Relaxed surfaces of Li3Ni4Sn2 (P-3m1)

Miller indices refer to the conventional cell with roughly a = 4.2 Å, c = 7.8 Å. A slab's termination, or an adsorbate's site, needn't be the most stable one. Unless it was free, the lattice is the bulk crystal's, which may come from another functional.

A (0001) slab (6 Li, 8 Ni and 4 Sn atoms), relaxed in r2SCAN:
18
Lattice="4.1912 0 0 -2.0956 3.6297 0 0 0 28.8981" pbc="T T F"
Li 2.096 1.21 7.083
Ni 0 0 8.363
Sn 0 2.42 8.697
Ni 2.096 1.21 9.677
Li 0 0 10.681
Ni 0 2.42 11.315
Sn 2.096 1.21 12.26
Ni 0 0 13.181
Li 0 2.42 13.919
Li 2.096 1.21 14.979
Ni 0 0 15.717
Sn 0 2.42 16.638
Ni 2.096 1.21 17.584
Li 0 0 18.217
Ni 0 2.42 19.221
Sn 2.096 1.21 20.201
Ni 0 0 20.535
Li 0 2.42 21.815
